Relaxed crystal structures

Mg2InO4 (Fd-3m), relaxed in r2SCAN:
{"group": "Fd-3m", "origin": 2, "cell": {"a": 8.682}, "sites": [["Mg", "16c", 0, 0, 0], ["In", "8b", 0.375, 0.375, 0.375], ["O", "32e", 0.2388, 0.2388, 0.2388]]}

Mg2InO4 (P-1), relaxed in r2SCAN:
{"group": "P-1", "cell": {"a": 5.346, "b": 5.346, "c": 18.468, "alpha": 87.24, "beta": 95.53, "gamma": 120}, "sites": [["In", "2i", 0.3265, 0.6667, 0.9795], ["In", "2i", 0.3815, 0.6667, 0.1446], ["In", "2i", 0.0432, 0, 0.1295], ["O", "2i", 0.6655, 0.6781, 0.0675], ["O", "2i", 0.3443, 0.9649, 0.0675], ["O", "2i", 0.0575, 0.3569, 0.0675], ["O", "2i", 0.7455, -0.02, 0.2115], ["O", "2i", 0.0905, 0.6952, 0.2115], ["O", "2i", 0.3754, 0.325, 0.2115], ["Mg", "2i", 0.4296, 0.0113, 0.2743], ["Mg", "2i", 0.0802, 0.3269, 0.2743], ["Mg", "2i", 0.7644, 0.6619, 0.2743], ["O", "2i", 0.1138, 0.0001, 0.3414], ["O", "2i", 0.4468, 0.6667, 0.34], ["O", "2i", 0.7792, 0.3332, 0.3379], ["Mg", "2i", 0.8016, -0.0031, 0.4062], ["Mg", "2i", 0.1384, 0.6693, 0.4061], ["Mg", "2i", 0.466, 0.3337, 0.4062], ["O", "2i", 0.4881, 0.0014, 0.4601], ["O", "2i", 0.1515, 0.334, 0.4601], ["O", "2i", 0.8204, 0.6644, 0.4601]]}

Mg2InO4 (P-1), relaxed in r2SCAN:
{"group": "P-1", "cell": {"a": 5.68, "b": 5.619, "c": 5.339, "alpha": 104.01, "beta": 93.43, "gamma": 98.36}, "sites": [["In", "2i", 0.236, 0.369, 0.924], ["Mg", "2i", 0.8698, 0.2475, 0.3595], ["Mg", "2i", 0.3776, 0.966, 0.2434], ["O", "2i", 0.6967, 0.9161, 0.3891], ["O", "2i", 0.4197, 0.7221, 0.8889], ["O", "2i", 0.9113, 0.4227, 0.7284], ["O", "2i", 0.0824, 0.083, 0.1066]]}

Mg2InO4 (Cm), relaxed in r2SCAN:
{"group": "Cm", "cell": {"a": 10.644, "b": 6.266, "c": 18.773, "beta": 100.29}, "sites": [["O", "2a", 0.013, 0, 0.04], ["O", "2a", 0.5146, 0, 0.0399], ["O", "4b", 0.2619, 0.2513, 0.0401], ["Mg", "2a", 0.3623, 0, 0.0899], ["Mg", "2a", 0.8655, 0, 0.0941], ["Mg", "4b", 0.6092, 0.2536, 0.0953], ["O", "2a", 0.7153, 0, 0.1597], ["O", "2a", 0.2228, 0, 0.1567], ["O", "4b", 0.9624, 0.2652, 0.157], ["Mg", "2a", 0.5716, 0, 0.2295], ["In", "4b", 0.3258, 0.2458, 0.2287], ["O", "2a", 0.4313, 0, 0.2931], ["O", "2a", 0.9135, 0, 0.2965], ["O", "4b", 0.1829, 0.2776, 0.2945], ["In", "2a", 0.1083, 0, 0.3263], ["Mg", "2a", 0.7833, 0, 0.3663], ["In", "2a", 0.4581, 0, 0.4069], ["O", "2a", 0.135, 0, 0.4398], ["O", "2a", 0.6532, 0, 0.4361], ["O", "4b", 0.3834, 0.2783, 0.4382], ["Mg", "2a", -0.0049, 0, 0.5035], ["In", "4b", 0.7407, 0.2541, 0.5038], ["O", "2a", 0.8521, 0, 0.5746], ["O", "2a", 0.3453, 0, 0.5747], ["O", "4b", 0.1034, 0.2364, 0.5752], ["Mg", "2a", 0.2056, 0, 0.6385], ["Mg", "2a", 0.7061, 0, 0.6382], ["Mg", "4b", 0.4551, 0.252, 0.6383], ["O", "2a", 0.5579, 0, 0.7024], ["O", "2a", 0.0676, 0, 0.7017], ["O", "4b", 0.8066, 0.2653, 0.7012], ["Mg", "2a", 0.4189, 0, 0.772], ["In", "4b", 0.1691, 0.2502, 0.7725], ["O", "2a", 0.2797, 0, 0.8408], ["O", "2a", 0.769, 0, 0.8442], ["O", "4b", 0.5322, 0.2331, 0.8438], ["Mg", "2a", 0.6316, 0, 0.9107], ["Mg", "2a", 0.1278, 0, 0.9069], ["Mg", "4b", 0.8851, 0.245, 0.9054], ["O", "2a", 0.9809, 0, 0.9609], ["O", "2a", 0.479, 0, 0.9607], ["O", "4b", 0.2321, 0.2482, 0.9605]]}

Mg2InO4 (P1), relaxed in r2SCAN:
{"group": "P1", "cell": {"a": 5.33, "b": 5.33, "c": 18.461, "alpha": 87.24, "beta": 95.52, "gamma": 120}, "sites": [["O", "1a", 0.338, 0.015, 0.04], ["O", "1a", 0.0461, 0.382, 0.04], ["O", "1a", 0.6791, 0.7232, 0.04], ["In", "1a", 0.7045, 0.3734, 0.0903], ["In", "1a", 0.0452, 0.0401, 0.1124], ["O", "1a", 0.4257, 0.3637, 0.1712], ["O", "1a", 0.7412, 0.0775, 0.1712], ["O", "1a", 0.0274, 0.6791, 0.1712], ["In", "1a", 0.4138, 0.7068, 0.2183], ["In", "1a", 0.7605, 0.3734, 0.2586], ["O", "1a", 0.7534, 0.7189, 0.3062], ["O", "1a", 0.4309, 1.0049, 0.3062], ["O", "1a", 0.1449, 0.3965, 0.3062], ["In", "1a", 0.4688, 0.7068, 0.3835], ["In", "1a", 0.1306, 0.0401, 0.3687], ["O", "1a", 0.8327, 1.0207, 0.4507], ["O", "1a", 0.1773, 0.7344, 0.4507], ["O", "1a", 0.4636, 0.3652, 0.4507], ["Mg", "1a", 0.517, 0.0509, 0.5136], ["Mg", "1a", 0.168, 0.3675, 0.5136], ["Mg", "1a", 0.8516, 0.702, 0.5136], ["O", "1a", 0.2011, 0.0401, 0.5808], ["O", "1a", 0.5341, 0.7068, 0.5794], ["O", "1a", 0.8667, 0.3734, 0.5774], ["Mg", "1a", 0.8884, 0.0371, 0.6444], ["Mg", "1a", 0.2254, 0.7092, 0.6445], ["Mg", "1a", 0.5533, 0.3741, 0.6444], ["O", "1a", 0.5785, 0.0411, 0.7097], ["O", "1a", 0.2436, 0.3741, 0.7097], ["O", "1a", 0.9103, 0.7051, 0.7097], ["Mg", "1a", 0.2656, 0.0407, 0.775], ["Mg", "1a", 0.6001, 0.7071, 0.7751], ["Mg", "1a", 0.9319, 0.3726, 0.7748], ["O", "1a", 0.9542, 0.0399, 0.8397], ["O", "1a", 0.2878, 0.707, 0.8404], ["O", "1a", 0.6209, 0.3734, 0.8408], ["Mg", "1a", 0.6397, 0.0363, 0.9067], ["Mg", "1a", 0.3091, 0.3767, 0.9067], ["Mg", "1a", 0.9802, 0.7073, 0.9067], ["O", "1a", 0.3244, 0.0451, 0.9608], ["O", "1a", 0.6693, 0.7101, 0.9608], ["O", "1a", 0.9893, 0.3651, 0.9608]]}

Mg2InO4 (P-1), relaxed in r2SCAN:
{"group": "P-1", "cell": {"a": 5.358, "b": 5.38, "c": 18.67, "alpha": 87.13, "beta": 95.55, "gamma": 120.13}, "sites": [["In", "2i", 0.3369, 0.6685, 0], ["O", "2i", 0.3838, -0.0032, 0.0723], ["O", "2i", 0.0249, 0.3578, 0.0749], ["O", "2i", 0.6643, 0.637, 0.0723], ["Mg", "2i", 0.7284, 0.009, 0.1354], ["Mg", "2i", 0.0451, 0.6677, 0.1352], ["Mg", "2i", 0.3618, 0.3256, 0.1354], ["O", "2i", 0.0652, 0.9778, 0.1954], ["O", "2i", 0.4271, 0.697, 0.1986], ["O", "2i", 0.705, 0.3357, 0.1986], ["In", "2i", 0.4256, 0.0018, 0.2707], ["In", "2i", 0.7547, 0.6663, 0.2706], ["O", "2i", 0.7564, 0.9733, 0.344], ["O", "2i", 0.1138, 0.695, 0.3434], ["O", "2i", 0.4736, 0.333, 0.344], ["Mg", "2i", 0.1361, 0.0061, 0.407], ["Mg", "2i", 0.4639, 0.662, 0.4072], ["Mg", "2i", 0.8071, 0.3328, 0.4072], ["O", "2i", 0.4865, -0.001, 0.4605], ["O", "2i", 0.1529, 0.3329, 0.4589], ["O", "2i", 0.821, 0.6657, 0.4622]]}

Mg2InO4 (P21/m), relaxed in r2SCAN:
{"group": "P2_1/m", "cell": {"a": 6.057, "b": 3.111, "c": 34.621, "beta": 91.86}, "sites": [["Mg", "2e", 0.1305, 0.75, 0.0298], ["Mg", "2e", 0.6306, 0.75, 0.0298], ["O", "2e", 0.8805, 0.25, 0.0298], ["O", "2e", 0.3805, 0.25, 0.0298], ["Mg", "2e", 0.8902, 0.25, 0.0895], ["Mg", "2e", 0.3929, 0.25, 0.0895], ["O", "2e", 0.1415, 0.75, 0.0894], ["O", "2e", 0.6416, 0.75, 0.0894], ["Mg", "2e", 0.1522, 0.75, 0.1485], ["Mg", "2e", 0.6529, 0.75, 0.1496], ["O", "2e", 0.8997, 0.25, 0.1492], ["O", "2e", 0.4056, 0.25, 0.1491], ["Mg", "2e", 0.9297, 0.25, 0.2091], ["Mg", "2e", 0.3975, 0.25, 0.2089], ["O", "2e", 0.1631, 0.75, 0.2068], ["O", "2e", 0.6643, 0.75, 0.2109], ["O", "2e", 0.9127, 0.25, 0.2703], ["O", "2e", 0.4378, 0.25, 0.2695], ["In", "2e", 0.6777, 0.75, 0.2745], ["In", "2e", 0.1875, 0.25, 0.3064], ["O", "2e", 0.1376, 0.75, 0.3428], ["O", "2e", 0.6402, 0.75, 0.3371], ["In", "2e", 0.6954, 0.25, 0.3748], ["In", "2e", 0.1949, 0.75, 0.404], ["O", "2e", 0.9642, 0.25, 0.4117], ["O", "2e", 0.4249, 0.25, 0.4093], ["O", "2e", 0.682, 0.75, 0.4783], ["O", "2e", 0.7893, 0.75, 0.5082]]}

Mg2InO4 (P1), relaxed in r2SCAN:
{"group": "P1", "cell": {"a": 5.319, "b": 5.315, "c": 28.359, "alpha": 88.85, "beta": 93.14, "gamma": 119.96}, "sites": [["Mg", "1a", 0, 0, 0], ["Mg", "1a", 0.3333, 0.6667, -0.0001], ["Mg", "1a", 0.6667, 0.3333, 0.0002], ["O", "1a", 0.3484, 0.0032, 0.0434], ["O", "1a", 0.0127, 0.3356, 0.0434], ["O", "1a", 0.6803, 0.6675, 0.0434], ["Mg", "1a", 0.6931, 0.0014, 0.0848], ["Mg", "1a", 0.0298, 0.6732, 0.0848], ["Mg", "1a", 0.358, 0.338, 0.0848], ["O", "1a", 0.0404, 0.0062, 0.1272], ["O", "1a", 0.3741, 0.673, 0.1282], ["O", "1a", 0.7078, 0.3396, 0.1293], ["Mg", "1a", 0.3915, 0.0183, 0.1698], ["Mg", "1a", 0.0441, 0.336, 0.1698], ["Mg", "1a", 0.7264, 0.6708, 0.1698], ["O", "1a", 0.7423, 0.9912, 0.2117], ["O", "1a", 0.0866, 0.7046, 0.2116], ["O", "1a", 0.373, 0.3355, 0.2116], ["In", "1a", 0.0837, 0.013, 0.2637], ["In", "1a", 0.4145, 0.6793, 0.2548], ["O", "1a", 0.7429, 0.6961, 0.3058], ["O", "1a", 0.416, 0.9803, 0.3057], ["O", "1a", 0.1332, 0.3696, 0.3058], ["In", "1a", 0.4488, 0.685, 0.3614], ["In", "1a", 0.7738, 0.3499, 0.3364], ["O", "1a", 0.5001, 0.3581, 0.395], ["O", "1a", 0.7889, 0.0589, 0.3938], ["O", "1a", 0.0882, 0.6464, 0.394], ["In", "1a", 0.1333, 0.0202, 0.4231], ["Mg", "1a", 0.8091, 0.3601, 0.4401], ["O", "1a", 0.4871, 0.0344, 0.4776], ["O", "1a", 0.1302, 0.3243, 0.477], ["O", "1a", 0.8399, 0.7012, 0.4787], ["O", "1a", 0.6523, -0.0032, 0.9586], ["O", "1a", 0.9879, 0.6645, 0.9586], ["O", "1a", 0.3203, 0.3325, 0.9586], ["Mg", "1a", 0.307, -0.0011, 0.9152], ["Mg", "1a", 0.97, 0.3267, 0.9152], ["Mg", "1a", 0.6421, 0.6619, 0.9152], ["O", "1a", 0.9602, -0.0062, 0.8747], ["O", "1a", 0.6266, 0.327, 0.874], ["O", "1a", 0.2928, 0.6604, 0.8726], ["Mg", "1a", 0.6069, -0.0194, 0.8303], ["Mg", "1a", 0.9571, 0.6635, 0.8303], ["Mg", "1a", 0.2742, 0.3309, 0.8303], ["O", "1a", 0.2596, 0.009, 0.7903], ["O", "1a", 0.9138, 0.2968, 0.7903], ["O", "1a", 0.6264, 0.6631, 0.7904], ["In", "1a", 0.9164, -0.0128, 0.7366], ["In", "1a", 0.5856, 0.3206, 0.7456], ["O", "1a", 0.2584, 0.3068, 0.6962], ["O", "1a", 0.5827, 0.0179, 0.6963], ["O", "1a", 0.8685, 0.63, 0.6961], ["In", "1a", 0.5517, 0.3163, 0.638], ["In", "1a", 0.2261, 0.6501, 0.6641], ["O", "1a", 0.5092, 0.6517, 0.6062], ["O", "1a", 0.202, 0.9423, 0.6087], ["O", "1a", 0.9107, 0.3433, 0.6076], ["Mg", "1a", 0.8702, -0.0209, 0.5879], ["Mg", "1a", 0.1882, 0.6437, 0.5652], ["O", "1a", 0.499, 0.976, 0.5223], ["O", "1a", 0.8969, 0.7306, 0.5251], ["O", "1a", 0.1805, 0.3163, 0.5229]]}

Mg2InO4 (P1), relaxed in r2SCAN:
{"group": "P1", "cell": {"a": 5.322, "b": 5.301, "c": 35.832, "alpha": 92.87, "beta": 89.74, "gamma": 119.99}, "sites": [["O", "1a", 0.29, 0.97, 0.0444], ["O", "1a", 0.2768, -0.0247, 0.0818], ["Mg", "1a", 0.9074, -0.0487, 0.0644], ["O", "1a", 0.6204, 0.5949, 0.0819], ["O", "1a", -0.0656, 0.3008, 0.083], ["In", "1a", 0.6666, 0.3371, 0.1235], ["In", "1a", 0.3057, 0.6214, 0.1098], ["O", "1a", 0.3272, 0.3548, 0.1534], ["O", "1a", 0.637, -0.0239, 0.1517], ["O", "1a", 1.0323, 0.6871, 0.152], ["In", "1a", -0.0011, 0.0209, 0.1847], ["In", "1a", 0.3393, 0.6955, 0.1923], ["O", "1a", 0.3154, 0.0211, 0.227], ["O", "1a", 1.0302, 0.3673, 0.2266], ["O", "1a", 0.6854, 0.7357, 0.2268], ["Mg", "1a", 0.6886, 0.066, 0.2593], ["Mg", "1a", 0.0058, 0.7166, 0.2592], ["Mg", "1a", 0.354, 0.3819, 0.2591], ["O", "1a", 0.0226, 0.0696, 0.2937], ["O", "1a", 0.3562, 0.7357, 0.293], ["O", "1a", 0.6892, 0.4025, 0.292], ["Mg", "1a", 0.36, 0.0806, 0.3265], ["Mg", "1a", 0.0322, 0.4175, 0.3265], ["Mg", "1a", 0.695, 0.7524, 0.3265], ["O", "1a", 0.7018, 0.0987, 0.36], ["O", "1a", 0.0346, 0.7631, 0.36], ["O", "1a", 0.3701, 0.4314, 0.36], ["Mg", "1a", 0.0419, 0.112, 0.3936], ["Mg", "1a", 0.3753, 0.7787, 0.3937], ["Mg", "1a", 0.7086, 0.4453, 0.3935], ["O", "1a", 0.3815, 0.1261, 0.4272], ["O", "1a", 0.0485, 0.4595, 0.4272], ["O", "1a", 0.7151, 0.7931, 0.4272], ["Mg", "1a", 0.7215, 0.1405, 0.4608], ["Mg", "1a", 0.0547, 0.8072, 0.4608], ["Mg", "1a", 0.3882, 0.4738, 0.4608], ["O", "1a", 0.0614, 0.1549, 0.4943], ["O", "1a", 0.3944, 0.8215, 0.4943], ["O", "1a", 0.7278, 0.4879, 0.4943], ["Mg", "1a", 0.401, 0.169, 0.5279], ["Mg", "1a", 0.0676, 0.5023, 0.5278], ["Mg", "1a", 0.7344, 0.8357, 0.528], ["O", "1a", 0.7411, 0.1823, 0.5614], ["O", "1a", 0.0728, 0.8495, 0.5614], ["O", "1a", 0.4083, 0.5179, 0.5614], ["Mg", "1a", 0.0829, 0.2004, 0.595], ["Mg", "1a", 0.4109, 0.8635, 0.595], ["Mg", "1a", 0.7478, 0.5286, 0.595], ["O", "1a", 0.4202, 0.2115, 0.6278], ["O", "1a", 0.0868, 0.5451, 0.6285], ["O", "1a", 0.7539, 0.8787, 0.6295], ["Mg", "1a", 0.7542, 0.2153, 0.6623], ["Mg", "1a", 0.0886, 0.8985, 0.6623], ["Mg", "1a", 0.4376, 0.5644, 0.6623], ["O", "1a", 0.1271, 1.2589, 0.6946], ["O", "1a", 0.4135, 0.9145, 0.6946], ["O", "1a", 0.7582, 0.5463, 0.6947], ["In", "1a", 0.4413, 0.2585, 0.7369], ["In", "1a", 0.1055, -0.4123, 0.7292], ["O", "1a", 1.1231, 0.9167, 0.769], ["O", "1a", 0.8024, 1.3046, 0.7691], ["O", "1a", 0.4142, 0.5959, 0.769], ["In", "1a", 0.1223, 0.6255, 0.8131], ["In", "1a", 0.7848, 0.9497, 0.7952], ["O", "1a", 0.7915, 0.6647, 0.8397], ["O", "1a", 0.0993, 0.2723, 0.8397], ["O", "1a", 0.4909, 0.9724, 0.8398], ["In", "1a", 0.4654, 0.3166, 0.8705], ["In", "1a", 0.1428, 0.6725, 0.92], ["O", "1a", 0.7638, 0.3129, 0.9109], ["O", "1a", 0.4968, 0.6479, 0.9111], ["O", "1a", 0.1603, 1.0467, 0.9118], ["In", "1a", 0.8024, 0.9886, 0.8814], ["O", "1a", 0.2922, 0.4212, 0.999], ["O", "1a", 0.7895, 0.9196, -0.0008], ["O", "1a", 0.6716, 0.0359, 0.985], ["O", "1a", 0.1617, 0.5385, 0.9891]]}

Mg4In2O7 (P-1), relaxed in r2SCAN:
{"group": "P-1", "cell": {"a": 5.291, "b": 5.291, "c": 17.479, "alpha": 87.11, "beta": 95.79, "gamma": 120}, "sites": [["In", "2i", 0.3264, 0.6667, 0.9791], ["In", "2i", 0.3847, 0.6666, 0.1541], ["In", "2i", 0.0463, 0, 0.1389], ["O", "2i", 0.6681, 0.6788, 0.072], ["O", "2i", 0.3453, 0.9652, 0.072], ["O", "2i", 0.0588, 0.356, 0.072], ["O", "2i", 0.7499, 0.9818, 0.2255], ["O", "2i", 0.0933, 0.6927, 0.2256], ["O", "2i", 0.3824, 0.3253, 0.2255], ["Mg", "2i", 0.4357, 0.0102, 0.2923], ["Mg", "2i", 0.0871, 0.3279, 0.2923], ["Mg", "2i", 0.7695, 0.6618, 0.2923], ["O", "2i", 0.121, 0.0001, 0.3632], ["O", "2i", 0.4541, 0.6667, 0.3618], ["O", "2i", 0.7866, 0.3332, 0.36], ["Mg", "2i", 0.8097, -0.0027, 0.4308], ["Mg", "2i", 0.1463, 0.6688, 0.431], ["Mg", "2i", 0.4748, 0.3339, 0.4307], ["O", "1f", 0.5, 0, 0.5], ["O", "2i", 0.1662, 0.3349, 0.5]]}

Mg2InO4 (Cm), relaxed in r2SCAN:
{"group": "Cm", "cell": {"a": 10.701, "b": 6.216, "c": 21.127, "beta": 94.92}, "sites": [["O", "2a", 0.006, 0, 0.0344], ["O", "2a", 0.509, 0, 0.0336], ["O", "4b", 0.2567, 0.2528, 0.0332], ["Mg", "2a", 0.3474, 0, 0.0815], ["Mg", "2a", 0.8526, 0, 0.0896], ["Mg", "4b", 0.5983, 0.2562, 0.0874], ["O", "2a", 0.691, 0, 0.1389], ["O", "2a", 0.1986, 0, 0.1361], ["O", "4b", 0.9354, 0.2628, 0.136], ["In", "2a", 0.5316, 0, 0.2023], ["Mg", "4b", 0.2844, 0.2461, 0.2018], ["O", "2a", 0.3688, 0, 0.2515], ["O", "2a", 0.8601, 0, 0.2537], ["O", "4b", 0.1386, 0.2698, 0.258], ["In", "2a", 0.0449, 0, 0.2842], ["Mg", "2a", 0.7289, 0, 0.3182], ["In", "2a", 0.3863, 0, 0.3488], ["O", "2a", 0.0592, 0, 0.385], ["O", "2a", 0.5759, 0, 0.379], ["O", "4b", 0.3107, 0.2747, 0.3836], ["Mg", "2a", 0.9065, 0, 0.4414], ["In", "4b", 0.655, 0.25, 0.4396], ["O", "2a", 0.7511, 0, 0.4968], ["O", "2a", 0.2343, 0, 0.5026], ["O", "4b", 0.5047, 0.2752, 0.5011], ["In", "2a", 0.4225, 0, 0.5298], ["Mg", "2a", 0.0919, 0, 0.5627], ["In", "2a", 0.7589, 0, 0.5949], ["O", "2a", 0.4291, 0, 0.6296], ["O", "2a", 0.9481, 0, 0.6249], ["O", "4b", 0.6793, 0.2756, 0.6276], ["Mg", "2a", 0.279, 0, 0.6833], ["In", "4b", 0.0254, 0.2535, 0.6842], ["O", "2a", 0.1246, 0, 0.7462], ["O", "2a", 0.6155, 0, 0.7492], ["O", "4b", 0.3775, 0.236, 0.7485], ["Mg", "2a", 0.4648, 0, 0.8047], ["Mg", "2a", 0.9607, 0, 0.801], ["Mg", "4b", 0.7202, 0.2444, 0.8], ["O", "2a", 0.8098, 0, 0.8593], ["O", "2a", 0.3093, 0, 0.8609], ["O", "4b", 0.0602, 0.2483, 0.8607], ["Mg", "2a", 0.1527, 0, 0.9152], ["Mg", "2a", 0.6524, 0, 0.9163], ["Mg", "4b", 0.4034, 0.2497, 0.917], ["O", "2a", 0.4949, 0, 0.965], ["O", "2a", 0.9941, 0, 0.966], ["O", "4b", 0.7438, 0.2477, 0.965]]}

Mg2InO4 (Cm), relaxed in r2SCAN:
{"group": "Cm", "cell": {"a": 10.741, "b": 6.149, "c": 21.255, "beta": 94.51}, "sites": [["O", "2a", 0.0031, 0, 0.035], ["O", "2a", 0.506, 0, 0.0344], ["O", "4b", 0.2527, 0.2546, 0.0339], ["Mg", "2a", 0.3433, 0, 0.0814], ["Mg", "2a", 0.8495, 0, 0.0884], ["Mg", "4b", 0.5958, 0.2587, 0.0875], ["O", "2a", 0.6882, 0, 0.1403], ["O", "2a", 0.1971, 0, 0.137], ["O", "4b", 0.9315, 0.2619, 0.1362], ["In", "2a", 0.5237, 0, 0.1994], ["Mg", "4b", 0.28, 0.2425, 0.1998], ["O", "2a", 0.3662, 0, 0.2539], ["O", "2a", 0.8581, 0, 0.2546], ["O", "4b", 0.1305, 0.2659, 0.2562], ["In", "2a", 0.0412, 0, 0.2912], ["In", "2a", 0.7177, 0, 0.3211], ["In", "2a", 0.394, 0, 0.3515], ["O", "2a", 0.0666, 0, 0.389], ["O", "2a", 0.5768, 0, 0.3872], ["O", "4b", 0.3042, 0.2648, 0.3856], ["In", "2a", 0.9072, 0, 0.4444], ["Mg", "4b", 0.6574, 0.2498, 0.4443], ["O", "2a", 0.7478, 0, 0.4991], ["O", "2a", 0.238, 0, 0.5005], ["O", "4b", 0.5102, 0.2642, 0.5021], ["In", "2a", 0.4205, 0, 0.5373], ["In", "2a", 0.0971, 0, 0.5671], ["In", "2a", 0.7734, 0, 0.5977], ["O", "2a", 0.4483, 0, 0.6343], ["O", "2a", 0.9567, 0, 0.6331], ["O", "4b", 0.6841, 0.2665, 0.6316], ["In", "2a", 0.2908, 0, 0.6893], ["Mg", "4b", 0.0348, 0.2575, 0.6889], ["O", "2a", 0.1265, 0, 0.7478], ["O", "2a", 0.618, 0, 0.7503], ["O", "4b", 0.3833, 0.2387, 0.7514], ["Mg", "2a", 0.4717, 0, 0.8053], ["Mg", "2a", 0.9644, 0, 0.7992], ["Mg", "4b", 0.7194, 0.2393, 0.7998], ["O", "2a", 0.8109, 0, 0.8612], ["O", "2a", 0.3108, 0, 0.8631], ["O", "4b", 0.0612, 0.2491, 0.863], ["Mg", "2a", 0.1526, 0, 0.9148], ["Mg", "2a", 0.6527, 0, 0.9162], ["Mg", "4b", 0.4026, 0.2504, 0.9158], ["O", "2a", 0.4958, 0, 0.967], ["O", "2a", 0.9946, 0, 0.9673], ["O", "4b", 0.7444, 0.2478, 0.9665]]}

Mg17In10O28(O2)4 (Cm), relaxed in r2SCAN:
{"group": "Cm", "cell": {"a": 10.698, "b": 6.263, "c": 21.132, "beta": 94.68}, "sites": [["O", "2a", 0.006, 0, 0.0344], ["O", "2a", 0.508, 0, 0.0338], ["O", "4b", 0.2544, 0.2528, 0.0342], ["Mg", "2a", 0.3468, 0, 0.0778], ["Mg", "2a", 0.8499, 0, 0.0814], ["Mg", "4b", 0.5926, 0.2541, 0.0824], ["O", "2a", 0.6875, 0, 0.1393], ["O", "2a", 0.1964, 0, 0.1363], ["O", "4b", 0.935, 0.2651, 0.1365], ["Mg", "2a", 0.5326, 0, 0.2001], ["In", "4b", 0.2861, 0.2465, 0.1994], ["O", "2a", 0.3816, 0, 0.2545], ["O", "2a", 0.8627, 0, 0.2595], ["O", "4b", 0.1326, 0.2764, 0.2577], ["In", "2a", 0.0519, 0, 0.2872], ["Mg", "2a", 0.7199, 0, 0.3207], ["In", "2a", 0.3873, 0, 0.3528], ["O", "2a", 0.0601, 0, 0.3867], ["O", "2a", 0.5757, 0, 0.3818], ["O", "4b", 0.308, 0.2753, 0.3836], ["Mg", "2a", 0.9049, 0, 0.4425], ["In", "4b", 0.6549, 0.25, 0.4426], ["O", "2a", 0.7498, 0, 0.4984], ["O", "2a", 0.2341, 0, 0.5033], ["O", "4b", 0.5018, 0.2752, 0.5015], ["In", "2a", 0.4225, 0, 0.5324], ["Mg", "2a", 0.0898, 0, 0.5644], ["In", "2a", 0.758, 0, 0.5979], ["O", "2a", 0.4284, 0, 0.6307], ["O", "2a", 0.9471, 0, 0.6256], ["O", "4b", 0.6772, 0.2764, 0.6274], ["Mg", "2a", 0.2771, 0, 0.685], ["In", "4b", 0.0239, 0.2533, 0.6858], ["O", "2a", 0.1222, 0, 0.7459], ["O", "2a", 0.6133, 0, 0.7488], ["O", "4b", 0.3744, 0.2351, 0.7484], ["Mg", "2a", 0.4622, 0, 0.8057], ["Mg", "2a", 0.9585, 0, 0.8025], ["Mg", "4b", 0.7177, 0.2445, 0.8017], ["O", "2a", 0.8068, 0, 0.8589], ["O", "2a", 0.3063, 0, 0.8605], ["O", "4b", 0.0574, 0.2482, 0.8599], ["Mg", "2a", 0.1501, 0, 0.9167], ["Mg", "2a", 0.6502, 0, 0.9176], ["Mg", "4b", 0.4004, 0.2497, 0.9182], ["O", "2a", 0.491, 0, 0.9642], ["O", "2a", 0.9904, 0, 0.9648], ["O", "4b", 0.7397, 0.2488, 0.9644]]}

Mg2InO4 (P21/c), relaxed in r2SCAN:
{"group": "P2_1/c", "cell": {"a": 9.909, "b": 6.001, "c": 9.914, "beta": 91.69}, "sites": [["Mg", "4e", 0.0666, 0.1314, 0.389], ["Mg", "4e", 0.0679, 0.6221, 0.386], ["Mg", "4e", 0.1921, 0.1235, 0.6588], ["Mg", "4e", 0.3388, 0.6201, 0.9285], ["In", "4e", 0.2152, 0.6146, 0.6543], ["In", "4e", 0.405, 0.1185, 0.8793], ["O", "4e", 0.0018, 0.6219, 0.7509], ["O", "4e", 0.1179, 0.1302, 0.0292], ["O", "4e", 0.1307, 0.6228, 0.0222], ["O", "4e", 0.2539, 0.6247, 0.2993], ["O", "4e", 0.2567, 0.1364, 0.306], ["O", "4e", 0.3741, 0.1332, 0.563], ["O", "4e", 0.3946, 0.6251, 0.5466], ["O", "4e", 0.4825, 0.1115, 0.6679]]}
